Relaxed point defects in Cu2InAlTe4 (I-4)

Each is one defect in a periodic cell, named by the atoms that it adds and removes. Nearby atoms may have rearranged, and its site needn't be the most stable one. Unless it was free, the lattice is the bulk crystal's, which may come from another functional.

Cd in place of one In atom (Al6CdCu12In5Te24, charge -1), relaxed in r2SCAN+rVV10:
48
Lattice="3.0532 -9.1595 -6.0909 3.0532 9.1595 -6.0909 9.1595 -3.0532 6.0909" pbc="T T T"
Cu 6.131 -3.063 -9.141
Al 9.15 -0.038 -9.129
Cu 6.092 3.055 -9.139
Te 4.506 -4.453 -7.683
Te 7.716 -1.659 -7.692
Te 4.5 1.654 -7.689
In 6.113 -6.115 -6.095
Cu 9.151 -3.055 -6.102
Cu 15.256 -3.054 -6.073
Cu 3.058 -3.046 -6.094
Cd 6.106 -0.005 -6.093
In 12.197 -0.003 -6.082
Cu 3.068 3.042 -6.094
Cu 9.163 3.042 -6.076
In 6.115 6.091 -6.094
Te 4.458 -7.71 -4.498
Te 7.752 -4.5 -4.503
Te 13.861 -4.507 -4.489
Te 4.447 -1.61 -4.496
Te 10.544 -1.613 -4.508
Te 7.771 1.595 -4.497
Te 4.467 4.484 -4.504
Al 6.07 -3.048 -3.062
Al 6.147 3.031 -3.067
Cu 9.154 -6.106 -3.046
Al 12.222 -3.021 -3.034
Cu 3.046 -0.022 -3.032
Cu 9.171 0.005 -3.04
Al 12.216 3.046 -3.044
Cu 9.157 6.104 -3.042
Te 10.762 -10.81 -1.587
Te 7.551 -7.513 -1.596
Te 4.663 -4.726 -1.587
Te 10.764 -4.705 -1.599
Te 1.438 -1.404 -1.57
Te 7.558 -1.411 -1.598
Te 4.66 1.399 -1.601
Te 10.775 1.394 -1.58
Te 7.554 4.706 -1.584
In 9.163 -3.055 -0.003
Cu 6.117 0.002 -0.015
In 9.171 3.06 -0.014
Te 10.811 -7.549 1.573
Te 7.513 -4.658 1.591
Te 10.818 -1.452 1.592
Te 4.719 -1.448 1.572
Te 7.511 1.453 1.581
Al 9.164 -0.001 3.041
